Relaxed point defects in HfC2N4 (Pbcn)

Each is one defect in a periodic cell, named by the atoms that it adds and removes. Nearby atoms may have rearranged, and its site needn't be the most stable one. Unless it was free, the lattice is the bulk crystal's, which may come from another functional.

N in place of one Hf atom (C16Hf7N33, charge +1), loosely relaxed in r2SCAN:
56
Lattice="0 -8.2512 -5.946 0 8.2512 -5.946 9.2252 0 -5.946" pbc="T T T"
N 7.828 0.771 -16.143
N 7.956 -0.297 -15.332
N 7.731 -2.148 -13.108
N 6.119 1.773 -12.868
C 6.753 -2.727 -12.722
C 7.135 1.228 -12.543
N 5.731 -3.332 -12.332
N 8.196 0.661 -12.207
N 1.078 -0.859 -11.638
N 3.489 3.445 -11.631
C 2.168 -1.265 -11.272
N 3.254 -1.7 -10.936
Hf 4.541 4.886 -10.571
Hf 4.615 -3.08 -10.467
N 6.227 6.291 -9.996
N 7.871 2.463 -9.854
N 6.112 -1.82 -9.761
C 7.113 7.014 -9.774
N 7.881 -6.286 -9.627
C 6.856 -5.544 -9.565
C 6.836 3.007 -9.604
C 7.063 -1.147 -9.488
N 5.931 -4.81 -9.397
N 5.759 3.566 -9.315
N 8.059 -0.468 -9.169
N 3.494 4.799 -8.655
N 3.555 -3.587 -8.61
C 2.378 5.296 -8.453
C 2.515 -2.976 -8.259
N 1.321 0.527 -8.31
N 1.296 5.778 -8.286
C 2.324 1.194 -8.185
N 3.274 -6.618 -8.04
N 3.332 1.876 -8.045
N 1.524 -2.386 -7.932
Hf 4.562 3.362 -7.495
Hf 4.579 -5.142 -7.43
Hf 0.183 -0.869 -7.329
N 7.767 -2.313 -6.899
N 6.235 2.065 -6.838
C 6.772 -2.933 -6.673
N 5.729 -3.555 -6.396
C 6.974 1.43 -6.199
N 3.604 3.495 -5.559
C 2.296 -5.303 -5.459
N 7.669 0.54 -5.545
N 1.117 -0.695 -5.449
N 1.228 -5.764 -5.284
C 2.228 -1.226 -5.224
C 2.568 2.868 -5.231
N 3.292 -1.737 -5.027
N 1.579 2.27 -4.925
Hf 0.024 0.972 -4.398
N 1.089 0.62 -2.505
C 2.2 1.136 -2.274
Hf 0.113 -1.07 -1.52
